Relaxed crystal structures

Sc3MgCu8 (P3m1), relaxed in r2SCAN:
{"group": "P3m1", "cell": {"a": 4.984, "c": 8.108}, "sites": [["Sc", "1a", 0, 0, 0], ["Sc", "1a", 0, 0, 0.3841], ["Sc", "1b", "1/3", "2/3", 0.5209], ["Mg", "1b", "1/3", "2/3", 0.8934], ["Cu", "1c", "2/3", "1/3", 0.4456], ["Cu", "1c", "2/3", "1/3", 0.9468], ["Cu", "3d", 0.4979, 0.5021, 0.1987], ["Cu", "3d", 0.8343, 0.1657, 0.6977]]}

Mg3Cu2Al (Fd-3m), relaxed in r2SCAN:
{"group": "Fd-3m", "origin": 2, "cell": {"a": 11.65}, "sites": [["Mg", "48f", 0.3211, 0.125, 0.125], ["Al", "16d", 0.5, 0.5, 0.5], ["Cu", "32e", 0.2933, 0.2933, 0.2933]]}

MgTiCu (P4/nmm), relaxed in r2SCAN:
{"group": "P4/nmm", "origin": 2, "cell": {"a": 3.057, "c": 10.479}, "sites": [["Ti", "2c", 0.25, 0.25, 0.0848], ["Cu", "2c", 0.25, 0.25, 0.7709], ["Mg", "2c", 0.25, 0.25, 0.3874]]}

Mg4Cu3Si2 (P312), relaxed in r2SCAN:
{"group": "P312", "cell": {"a": 5.112, "c": 18.598}, "sites": [["Cu", "3j", 0.5015, 0.4985, 0], ["Mg", "2g", 0, 0, 0.0785], ["Si", "2h", "1/3", "2/3", 0.1038], ["Mg", "2i", "2/3", "1/3", 0.1277], ["Cu", "6l", 0.1653, 0.333, 0.2082], ["Mg", "2i", "2/3", "1/3", 0.2866], ["Si", "2g", 0, 0, 0.3107], ["Si", "2h", "1/3", "2/3", 0.3125], ["Mg", "6l", 0.3336, 0.9999, 0.4301]]}

Mg16Cu9Si2 (P312), no spin, relaxed in r2SCAN:
{"group": "P312", "cell": {"a": 5.162, "c": 19.767}, "sites": [["Cu", "3j", 0.5018, 0.4982, 0], ["Mg", "2g", 0, 0, 0.0737], ["Si", "2h", "1/3", "2/3", 0.0971], ["Mg", "2i", "2/3", "1/3", 0.1195], ["Cu", "6l", 0.1619, 0.3299, 0.1919], ["Mg", "2i", "2/3", "1/3", 0.2665], ["Mg", "2g", 0, 0, 0.3048], ["Mg", "2h", "1/3", "2/3", 0.3054], ["Mg", "6l", 0.3363, 1.0034, 0.4331]]}

Mg5Cu4Ge (P321), relaxed in r2SCAN:
{"group": "P321", "cell": {"a": 5.113, "c": 21.334}, "sites": [["Ge", "1a", 0, 0, 0], ["Ge", "2c", 0, 0, 0.1849], ["Mg", "2d", "2/3", "1/3", 0.0225], ["Cu", "6g", 0.1705, 0.3424, 0.0924], ["Mg", "2d", "2/3", "1/3", 0.1623], ["Mg", "2d", "1/3", "2/3", 0.2068], ["Cu", "6g", 0.828, 0.6605, 0.2765], ["Mg", "2d", "1/3", "2/3", 0.3439], ["Mg", "2c", 0, 0, 0.3814], ["Mg", "2d", "2/3", "1/3", 0.3815], ["Mg", "3f", 0.3378, 0, 0.5]]}

Mg3Cu2Be (Fd-3m), relaxed in r2SCAN:
{"group": "Fd-3m", "origin": 2, "cell": {"a": 11.306}, "sites": [["Mg", "48f", 0.3242, 0.125, 0.125], ["Be", "16d", 0.5, 0.5, 0.5], ["Cu", "32e", 0.2957, 0.2957, 0.2957]]}

Mg2Cu3Be (P63/mmc), relaxed in PBEsol:
{"group": "P6_3/mmc", "cell": {"a": 4.929, "c": 7.512}, "sites": [["Mg", "4f", "1/3", "2/3", 0.0606], ["Be", "2a", 0, 0, 0], ["Cu", "6h", 0.8337, 0.6674, 0.25]]}

Mg2Cu3Be (P4332), relaxed in r2SCAN:
{"group": "P4_332", "cell": {"a": 6.822}, "sites": [["Mg", "8c", 0.9958, 0.9958, 0.9958], ["Be", "4b", 0.625, 0.625, 0.625], ["Cu", "12d", 0.125, 0.3628, 0.8872]]}

Mg3Cu3Be (P3m1), relaxed in PBEsol:
{"group": "P3m1", "cell": {"a": 4.942, "c": 14.351}, "sites": [["Cu", "3d", 0.4999, 0.5001, 0], ["Mg", "1a", 0, 0, 0.1033], ["Be", "1b", "1/3", "2/3", 0.1313], ["Mg", "1c", "2/3", "1/3", 0.1635], ["Cu", "3d", 0.1668, 0.8332, 0.263], ["Mg", "1c", "2/3", "1/3", 0.3623], ["Be", "1a", 0, 0, 0.3935], ["Mg", "1b", "1/3", "2/3", 0.4244], ["Cu", "3d", 0.8347, 0.1653, 0.5261], ["Mg", "1b", "1/3", "2/3", 0.6208], ["Be", "1c", "2/3", "1/3", 0.648], ["Mg", "1a", 0, 0, 0.6966], ["Mg", "1b", "1/3", "2/3", 0.8337], ["Mg", "1c", "2/3", "1/3", 0.8316], ["Mg", "1a", 0, 0, 0.9116]]}

Mg8Cu9Be4 (P1), relaxed in PBEsol:
{"group": "P1", "cell": {"a": 4.955, "b": 4.969, "c": 13.702, "alpha": 93.53, "beta": 82.93, "gamma": 120.12}, "sites": [["Cu", "1a", 0.5, 0, 0], ["Cu", "1a", -0.0018, 0.5054, -0.0009], ["Cu", "1a", 0.4952, 0.4987, 0.0003], ["Mg", "1a", 0.9644, 0.0013, 0.0995], ["Be", "1a", 0.2846, 0.6665, 0.1365], ["Mg", "1a", 0.6076, 0.333, 0.1696], ["Cu", "1a", 0.0726, 0.3321, 0.2723], ["Cu", "1a", 0.5741, 0.8332, 0.2727], ["Cu", "1a", 0.0723, 0.8326, 0.2731], ["Mg", "1a", 0.5397, 0.3327, 0.3782], ["Be", "1a", 0.8581, -0.0013, 0.4107], ["Mg", "1a", 0.1837, 0.6637, 0.4434], ["Cu", "1a", 0.6439, 0.6652, 0.5514], ["Cu", "1a", 0.1482, 0.1604, 0.545], ["Cu", "1a", 0.6499, 0.167, 0.5516], ["Mg", "1a", 0.1126, 0.6743, 0.6521], ["Be", "1a", 0.8108, 0.0137, 0.6816], ["Be", "1a", 0.3973, 0.3086, 0.6815], ["Mg", "1a", 0.3923, 0.6677, 0.8308], ["Mg", "1a", 0.7152, 0.3291, 0.8314], ["Mg", "1a", 0.0357, 0.0033, 0.887]]}

Mg13Cu15Be5 (P3m1), relaxed in PBEsol:
{"group": "P3m1", "cell": {"a": 4.938, "c": 21.836}, "sites": [["Mg", "1a", 0, 0, 0], ["Mg", "1a", 0, 0, 0.1262], ["Mg", "1a", 0, 0, 0.2671], ["Mg", "1a", 0, 0, 0.4851], ["Mg", "1a", 0, 0, 0.6153], ["Mg", "1b", "1/3", "2/3", 0.1777], ["Mg", "1b", "1/3", "2/3", 0.3165], ["Mg", "1b", "1/3", "2/3", 0.4453], ["Mg", "1b", "1/3", "2/3", 0.6572], ["Mg", "1b", "1/3", "2/3", 0.7876], ["Mg", "1c", "2/3", "1/3", 0.178], ["Mg", "1c", "2/3", "1/3", 0.8301], ["Mg", "1c", "2/3", "1/3", 0.9605], ["Cu", "3d", 0.1669, 0.8331, 0.8947], ["Cu", "3d", 0.4998, 0.5002, 0.0677], ["Cu", "3d", 0.5007, 0.4993, 0.5509], ["Cu", "3d", 0.8335, 0.1665, 0.7228], ["Cu", "3d", 0.834, 0.166, 0.3782], ["Be", "1a", 0, 0, 0.8089], ["Be", "1b", "1/3", "2/3", 0.9813], ["Be", "1c", "2/3", "1/3", 0.2975], ["Be", "1c", "2/3", "1/3", 0.4643], ["Be", "1c", "2/3", "1/3", 0.6376]]}

Mg6Cu6Be (R-3m), relaxed in r2SCAN:
{"group": "R-3m", "cell": {"a": 5.003, "c": 26.56}, "sites": [["Be", "3a", 0, 0, 0], ["Cu", "18h", 0.8323, 0.1677, 0.2611], ["Mg", "6c", 0, 0, 0.1677], ["Mg", "6c", 0, 0, 0.3459], ["Mg", "6c", 0, 0, 0.4479]]}

Mg13Cu15Be5 (P3m1), relaxed in r2SCAN:
{"group": "P3m1", "cell": {"a": 4.949, "c": 21.912}, "sites": [["Mg", "1a", 0, 0, 0], ["Mg", "1a", 0, 0, 0.126], ["Mg", "1a", 0, 0, 0.2665], ["Mg", "1a", 0, 0, 0.4853], ["Mg", "1a", 0, 0, 0.6156], ["Mg", "1b", "1/3", "2/3", 0.1779], ["Mg", "1b", "1/3", "2/3", 0.3163], ["Mg", "1b", "1/3", "2/3", 0.4455], ["Mg", "1b", "1/3", "2/3", 0.6572], ["Mg", "1b", "1/3", "2/3", 0.7878], ["Mg", "1c", "2/3", "1/3", 0.1777], ["Mg", "1c", "2/3", "1/3", 0.8301], ["Mg", "1c", "2/3", "1/3", 0.9607], ["Cu", "3d", 0.1669, 0.8331, 0.8948], ["Cu", "3d", 0.4998, 0.5002, 0.068], ["Cu", "3d", 0.5007, 0.4993, 0.551], ["Cu", "3d", 0.8335, 0.1665, 0.7229], ["Cu", "3d", 0.834, 0.166, 0.3781], ["Be", "1a", 0, 0, 0.809], ["Be", "1b", "1/3", "2/3", 0.9815], ["Be", "1c", "2/3", "1/3", 0.2972], ["Be", "1c", "2/3", "1/3", 0.4644], ["Be", "1c", "2/3", "1/3", 0.6376]]}

Mg13Cu15Be5 (Cm), relaxed in r2SCAN:
{"group": "Cm", "cell": {"a": 8.148, "b": 4.941, "c": 23.196, "beta": 98.85}, "sites": [["Be", "2a", 0.5, 0, 0], ["Cu", "4b", 0.2479, 0.2492, -0.0031], ["Mg", "2a", 0.0199, 0, 0.0659], ["Cu", "2a", 0.6969, 0, 0.0855], ["Mg", "2a", 0.3702, 0, 0.1069], ["Be", "2a", 0.8906, 0, 0.1725], ["Cu", "4b", 0.64, 0.2498, 0.1724], ["Mg", "2a", 0.4092, 0, 0.2376], ["Cu", "2a", 0.0846, 0, 0.2597], ["Mg", "2a", 0.7593, 0, 0.2812], ["Be", "2a", 0.2782, 0, 0.3465], ["Cu", "4b", 0.028, 0.2501, 0.3465], ["Mg", "2a", 0.7967, 0, 0.4117], ["Cu", "2a", 0.4715, 0, 0.4335], ["Mg", "2a", 0.1467, 0, 0.4554], ["Be", "2a", 0.6655, 0, 0.5206], ["Cu", "4b", 0.4157, 0.2503, 0.5206], ["Mg", "2a", 0.1847, 0, 0.5859], ["Cu", "2a", 0.8594, 0, 0.6077], ["Mg", "2a", 0.5347, 0, 0.6279], ["Be", "2a", 0.0538, 0, 0.6951], ["Cu", "4b", 0.8042, 0.2495, 0.695], ["Mg", "2a", 0.5738, 0, 0.7542], ["Cu", "2a", 0.2469, 0, 0.7823], ["Mg", "2a", 0.9281, 0, 0.807], ["Mg", "2a", 0.6206, 0, 0.885], ["Mg", "2a", 0.2871, 0, 0.895], ["Mg", "2a", 0.9749, 0, 0.9428]]}

Mg13Cu15Be5 (Cm), relaxed in r2SCAN:
{"group": "Cm", "cell": {"a": 8.622, "b": 4.959, "c": 22.677, "beta": 104.24}, "sites": [["Cu", "2a", 0.5, 0, 0], ["Cu", "4b", 0.2474, 0.2528, 0.0004], ["Mg", "2a", 0.0411, 0, 0.0663], ["Be", "2a", 0.7204, 0, 0.0863], ["Mg", "2a", 0.4002, 0, 0.1058], ["Cu", "2a", 0.9426, 0, 0.1716], ["Cu", "4b", 0.6929, 0.2497, 0.1716], ["Mg", "2a", 0.4843, 0, 0.2352], ["Be", "2a", 0.1639, 0, 0.2557], ["Mg", "2a", 0.847, 0, 0.2806], ["Cu", "2a", 0.3857, 0, 0.3404], ["Cu", "4b", 0.1361, 0.2497, 0.3406], ["Mg", "2a", 0.9385, 0, 0.4212], ["Be", "2a", 0.2725, 0, 0.4208], ["Be", "2a", 0.6035, 0, 0.4201], ["Cu", "2a", 0.4904, 0, 0.5006], ["Cu", "4b", 0.2399, 0.2504, 0.5004], ["Mg", "2a", 1.0297, 0, 0.5616], ["Be", "2a", 0.7123, 0, 0.5855], ["Mg", "2a", 0.3913, 0, 0.605], ["Cu", "2a", 0.9323, 0, 0.6707], ["Cu", "4b", 0.6845, 0.2478, 0.6703], ["Mg", "2a", 0.4739, 0, 0.7318], ["Mg", "2a", 0.1661, 0, 0.771], ["Mg", "2a", 0.8516, 0, 0.797], ["Mg", "2a", 0.5809, 0, 0.8744], ["Mg", "2a", 0.2662, 0, 0.8997], ["Mg", "2a", 0.9587, 0, 0.9394]]}
